Relaxed structures: Fm-3m KCl(110) on P3121 GeO2(10-11)

4 cells of KCl(110) on 3 of GeO2(10-11), with [1-1-2] along [2-1-1-3]; the film is strained by −1.7% and −3.3% in the plane and +1.9% along its normal. The learned potential PET-MAD placed the film on the substrate, for up to three pairs of terminations. DFT then relaxed up to 6 Å on each side of the interface, with the rest of the substrate held and the rest of the film rigid, and the same atoms of each slab alone.

The interface (36 Cl, 54 Ge, 36 K and 108 O atoms), relaxed in r2SCAN+rVV10:
234
Lattice="2.4638 7.081 0 -12.3187 7.081 0 0 0 53.76" pbc="T T F"
O -10.795 9.008 6.945
O -5.867 9.008 6.945
O -0.94 9.008 6.945
O -5.373 4.033 7.654
O -0.445 4.033 7.654
O -7.836 11.114 7.654
Ge -4.323 2.662 8.096
Ge 0.605 2.662 8.096
Ge -6.786 9.743 8.096
O -7.535 5.785 8.241
O -2.608 5.785 8.241
O -9.999 12.866 8.241
Ge -5.93 5.257 8.692
Ge -1.002 5.257 8.692
Ge -8.393 12.338 8.692
O -10.034 6.808 8.79
O -5.106 6.808 8.79
O -0.179 6.808 8.79
Ge -8.363 7.062 9.044
Ge -3.435 7.062 9.044
Ge 1.492 7.062 9.044
O -0.537 1.62 9.101
O -7.928 8.701 9.101
O -3 8.701 9.101
O -3.525 3.348 9.581
O -10.916 10.428 9.581
O -5.989 10.429 9.581
O -5.96 4.797 10.402
O -1.032 4.797 10.402
O -8.424 11.878 10.402
O -8.052 6.716 10.998
O -3.124 6.716 10.998
O 1.804 6.716 10.998
Ge -3.772 2.746 11.174
Ge -11.163 9.827 11.174
Ge -6.235 9.827 11.174
O -10.315 8.299 11.474
O -5.387 8.299 11.474
O -0.46 8.299 11.474
Ge -7.048 5.279 11.636
Ge -2.12 5.279 11.636
Ge -9.512 12.361 11.636
O -0.425 2.464 11.861
O -7.816 9.545 11.861
O -2.889 9.545 11.861
Ge -1.309 1 12.063
Ge -8.701 8.081 12.063
Ge -3.773 8.081 12.063
O -3.201 4.053 12.206
O -10.592 11.134 12.206
O -5.665 11.134 12.206
O -6.095 5.784 12.993
O -1.168 5.784 12.993
O -8.559 12.865 12.993
O -8.559 7.545 13.704
O -3.632 7.545 13.704
O 1.296 7.545 13.704
O -3.201 2.195 14.491
O -10.592 9.276 14.491
O -5.665 9.276 14.491
Ge -6.291 5.299 14.666
Ge -1.364 5.299 14.666
Ge -8.755 12.38 14.666
O -5.486 3.769 14.956
O -0.559 3.769 14.956
O -7.95 10.85 14.956
O -7.95 5.05 15.147
O -3.022 5.05 15.147
Ge -9.591 7.95 15.051
Ge -4.664 7.95 15.051
Ge 0.264 7.95 15.051
O -10.414 12.131 15.147
Ge -3.827 3.521 15.437
Ge 1.1 3.521 15.437
Ge -6.291 10.602 15.437
O -10.592 6.625 15.612
O -5.665 6.625 15.612
O -0.737 6.625 15.612
O -1.168 1.275 16.398
O -8.559 8.356 16.398
O -3.632 8.356 16.398
O -3.632 3.035 17.11
O -11.023 10.116 17.11
O -6.095 10.116 17.11
O -5.665 4.766 17.897
O -0.737 4.766 17.897
O -8.129 11.847 17.897
Ge -1.364 0.789 18.072
Ge -8.755 7.87 18.072
Ge -3.827 7.871 18.072
O -7.95 6.341 18.361
O -3.022 6.341 18.361
O 1.905 6.341 18.361
Ge -4.664 3.441 18.457
Ge 0.264 3.441 18.457
Ge -7.128 10.522 18.457
O -10.414 7.622 18.553
O -5.486 7.622 18.553
O -0.559 7.622 18.553
Ge -6.291 6.092 18.842
Ge -1.364 6.092 18.842
Ge -8.755 13.173 18.842
O -0.737 2.115 19.017
O -8.129 9.196 19.017
O -3.201 9.196 19.017
O -3.632 3.846 19.804
O 1.296 3.846 19.804
O -6.095 10.927 19.804
O -6.095 5.607 20.515
O -1.168 5.607 20.515
O -8.559 12.688 20.515
O -8.216 7.288 21.219
O -3.139 7.322 21.371
O 1.775 7.37 21.353
Ge -3.802 3.345 21.477
Ge 1.099 3.408 21.485
Ge -6.298 10.357 21.453
O -5.424 8.841 21.563
O -2.973 1.843 21.807
Ge -7.214 5.978 21.796
O -10.463 8.939 21.771
O -7.985 10.136 21.828
Ge -2.159 5.978 21.889
Ge -9.545 13.121 21.888
O -0.55 3.16 21.999
O -2.986 10.161 21.987
Ge -8.8 8.63 22.171
Ge -3.83 8.653 22.242
Ge -1.317 1.609 22.314
O -3.19 4.674 22.439
O -5.671 11.697 22.379
O -10.55 11.793 22.442
O -10.891 6.415 23.188
O -6.289 6.404 23.218
O -1.071 6.368 23.191
O -8.645 8.1 23.819
O -1.069 1.083 23.952
O -3.853 8.226 23.961
O -6.293 9.63 24.009
O -5.275 4.278 24.816
Ge -6.413 5.61 24.783
O -2.863 2.895 24.851
Ge -1.158 6.05 24.896
Ge -5.301 8.47 24.922
O -10.357 10.084 24.91
Ge -8.478 13.277 24.911
O -0.273 4.598 25.332
Ge -9.195 8.808 25.322
O -7.951 5.108 25.37
O -2.814 5.747 25.438
Ge -1.849 1.548 25.473
Ge -3.692 4.232 25.506
Ge -6.534 10.676 25.452
O -7.969 11.702 25.454
O -10.154 13.064 25.503
Ge 1.408 4.415 25.726
O -5.738 6.96 25.731
O -0.666 7.42 25.819
O -10.233 7.471 25.888
O -7.833 9.342 26.245
O -5.229 9.616 26.308
O -0.846 1.843 26.774
K -3.471 7.41 27.59
Cl -4.078 4.103 27.663
Cl -10.76 11.191 27.907
K -11.824 7.125 28.099
K -6.773 9.41 28.652
K -1.435 2.921 28.941
Cl -9.04 7.622 29.118
Cl -1.074 7.852 29.174
Cl -4.996 7.928 30.758
Cl -7.441 11.311 31.049
Cl -0.136 0.924 31.086
K -7.501 6.102 31.107
K -9.895 9.584 31.179
K -2.449 9.602 31.164
Cl -2.538 4.401 31.285
K -0.074 6.151 31.294
Cl -6.226 4.342 33.318
K -3.815 6.191 33.304
K -6.201 9.63 33.289
K -8.653 13.196 33.251
K -1.3 2.587 33.406
Cl 1.21 4.329 33.364
Cl -8.648 7.862 33.391
Cl -1.315 7.901 33.446
Cl -0.056 0.81 35.607
Cl -2.52 4.35 35.607
K -7.447 6.12 35.607
K -0.056 6.12 35.607
Cl -4.984 7.891 35.607
K -9.911 9.661 35.607
K -2.52 9.661 35.607
Cl -7.448 11.431 35.607
K -1.288 2.58 37.855
Cl -6.216 4.35 37.855
Cl 1.176 4.35 37.855
K -3.752 6.12 37.855
Cl -8.679 7.891 37.855
Cl -1.288 7.891 37.855
K -6.216 9.661 37.855
K -8.679 13.201 37.855
Cl -0.056 0.81 40.104
Cl -2.52 4.35 40.104
K -7.447 6.12 40.104
K -0.056 6.12 40.104
Cl -4.984 7.891 40.104
K -9.911 9.661 40.104
K -2.52 9.661 40.104
Cl -7.448 11.431 40.104
K -1.288 2.58 42.353
Cl -6.216 4.35 42.353
Cl 1.176 4.35 42.353
K -3.752 6.12 42.353
Cl -8.679 7.891 42.353
Cl -1.288 7.891 42.353
K -6.216 9.661 42.353
K -8.679 13.201 42.353
Cl -0.051 0.817 44.617
Cl -2.514 4.357 44.617
K -7.441 6.123 44.627
K -0.05 6.123 44.627
Cl -4.978 7.898 44.617
K -9.905 9.663 44.627
K -2.513 9.663 44.627
Cl -7.442 11.438 44.617
K -1.287 2.582 46.765
Cl -6.209 4.349 46.816
Cl 1.182 4.349 46.816
K -3.75 6.123 46.765
Cl -8.673 7.889 46.816
Cl -1.281 7.889 46.816
K -6.214 9.664 46.765
K -8.678 13.204 46.765

The strained slab of Fm-3m KCl(110) alone (36 Cl and 36 K atoms), relaxed in r2SCAN+rVV10:
72
Lattice="2.4638 7.081 0 -12.3187 7.081 0 0 0 32" pbc="T T F"
Cl -6.194 4.349 7.043
Cl 1.189 4.343 7.037
Cl -1.267 7.885 7.042
K -1.282 2.59 7.11
K -3.745 6.133 7.11
Cl -8.665 7.878 7.054
K -6.202 9.668 7.104
K -8.676 13.207 7.121
K -7.43 6.117 9.235
K -0.044 6.115 9.223
K -9.895 9.656 9.226
K -2.503 9.655 9.229
Cl -0.055 0.818 9.267
Cl -2.518 4.361 9.261
Cl -4.973 7.896 9.262
Cl -7.436 11.433 9.263
K -1.281 2.582 11.529
Cl -6.206 4.348 11.509
Cl 1.182 4.348 11.505
K -3.744 6.122 11.524
Cl -8.673 7.889 11.51
Cl -1.278 7.888 11.507
K -6.208 9.663 11.529
K -8.674 13.201 11.525
Cl -0.051 0.808 13.753
Cl -2.514 4.348 13.753
K -7.442 6.119 13.753
K -0.051 6.119 13.753
Cl -4.978 7.889 13.753
K -9.906 9.659 13.753
K -2.514 9.659 13.753
Cl -7.442 11.429 13.753
K -1.283 2.578 16.002
Cl -6.21 4.348 16.002
Cl 1.181 4.348 16.002
K -3.746 6.119 16.002
Cl -8.674 7.889 16.002
Cl -1.283 7.889 16.002
K -6.21 9.659 16.002
K -8.674 13.2 16.002
Cl -0.051 0.808 18.25
Cl -2.514 4.348 18.25
K -7.442 6.119 18.25
K -0.051 6.119 18.25
Cl -4.978 7.889 18.25
K -9.906 9.659 18.25
K -2.514 9.659 18.25
Cl -7.442 11.429 18.25
K -1.283 2.578 20.499
Cl -6.21 4.348 20.499
Cl 1.181 4.348 20.499
K -3.746 6.119 20.499
Cl -8.674 7.889 20.499
Cl -1.283 7.889 20.499
K -6.21 9.659 20.499
K -8.674 13.2 20.499
Cl -0.045 0.815 22.764
Cl -2.509 4.356 22.764
K -7.435 6.121 22.774
K -0.044 6.121 22.774
Cl -4.973 7.896 22.764
K -9.899 9.661 22.774
K -2.508 9.661 22.774
Cl -7.436 11.437 22.764
K -1.281 2.581 24.911
K -3.745 6.121 24.911
K -6.209 9.662 24.911
K -8.672 13.202 24.911
Cl -6.203 4.347 24.963
Cl 1.188 4.347 24.963
Cl -8.667 7.888 24.963
Cl -1.276 7.888 24.963
